Relaxed structures: Fm-3m LaS(100) on P-3m1 Ta2C(01-11)

3 cells of LaS(100) on 3 of Ta2C(01-11), with [001] along [1-213]; the film is strained by +3.5% and −2.1% in the plane and −0.1% along its normal. The learned potential PET-MAD placed the film on the substrate, for up to three pairs of terminations. DFT then relaxed up to 6 Å on each side of the interface, with the rest of the substrate held and the rest of the film rigid, and the same atoms of each slab alone.

The interface (15 C, 12 La, 12 S and 30 Ta atoms), relaxed in r2SCAN+rVV10:
69
Lattice="-1.5513 5.6192 0 -9.3079 0 0 0 0 34.56" pbc="T T F"
Ta -9.306 1.061 6.723
Ta -6.203 1.061 6.723
Ta -3.1 1.061 6.723
C -9.307 5.227 6.68
C -6.204 5.227 6.68
C -3.102 5.227 6.68
Ta -7.757 3.74 6.982
Ta -4.654 3.74 6.982
Ta -1.552 3.74 6.982
Ta -9.308 5.383 8.983
Ta -6.205 5.383 8.983
Ta -3.103 5.383 8.983
C -7.757 3.861 9.101
C -4.654 3.861 9.101
C -1.551 3.861 9.101
Ta -9.309 2.329 9.28
Ta -6.207 2.329 9.28
Ta -3.104 2.329 9.28
Ta -7.757 4.098 11.285
Ta -4.654 4.098 11.285
Ta -1.551 4.098 11.285
C -9.308 2.57 11.473
C -6.205 2.57 11.473
C -3.103 2.57 11.473
Ta -7.757 1.042 11.661
Ta -4.654 1.042 11.661
Ta -1.551 1.042 11.661
Ta -3.09 2.8 13.615
Ta -9.324 2.827 13.665
Ta -6.196 2.821 13.65
C -7.746 1.283 13.836
C -4.665 1.261 13.817
C -1.555 1.27 13.849
Ta -7.764 5.334 14.029
Ta -4.677 5.361 13.973
Ta -1.542 5.385 13.994
Ta -4.621 1.433 15.908
Ta -7.754 1.465 15.94
Ta -1.588 1.451 16.033
Ta -3.105 4.071 16.049
C -4.677 5.537 16.244
C -0.018 0.001 16.274
C -7.726 5.578 16.281
Ta -6.203 4.004 16.422
Ta -9.325 4.15 16.439
La -3.154 3.896 18.811
La -5.378 0.37 18.909
La -8.826 1.942 18.974
S -6.042 3.248 19.062
S -9.582 4.71 19.104
S -2.342 1.119 19.187
S -5.188 0.274 21.923
S -8.792 2.078 21.944
S -3.115 3.973 21.86
La -2.336 1.167 22.026
La -5.98 3.08 21.956
La -9.564 4.883 22.004
La -5.179 0.235 24.897
S -2.338 1.17 24.888
La -8.799 2.108 24.897
S -5.957 3.043 24.888
La -3.111 3.981 24.897
S -9.577 4.917 24.888
La -2.338 1.169 27.685
La -5.957 3.042 27.685
La -9.577 4.915 27.685
S -5.18 0.231 27.934
S -8.8 2.104 27.934
S -3.112 3.977 27.934

The strained slab of Fm-3m LaS(100) alone (12 La and 12 S atoms), relaxed in r2SCAN+rVV10:
24
Lattice="-1.5513 5.6192 0 -9.3079 0 0 0 0 22.4" pbc="T T F"
S -2.284 1.16 6.692
S -5.904 3.034 6.692
S -9.524 4.907 6.692
La -5.128 0.224 6.934
La -8.748 2.096 6.934
La -3.06 3.97 6.934
La -2.286 1.159 9.704
La -5.905 3.032 9.704
La -9.526 4.906 9.704
S -5.13 0.223 9.752
S -8.749 2.097 9.752
S -3.062 3.969 9.753
La -5.13 0.222 12.659
S -2.288 1.157 12.65
La -8.749 2.095 12.659
S -5.908 3.03 12.65
La -3.061 3.968 12.659
S -9.527 4.903 12.65
La -2.288 1.155 15.447
La -5.908 3.028 15.447
La -9.527 4.902 15.447
S -5.131 0.217 15.697
S -8.75 2.09 15.697
S -3.062 3.963 15.697
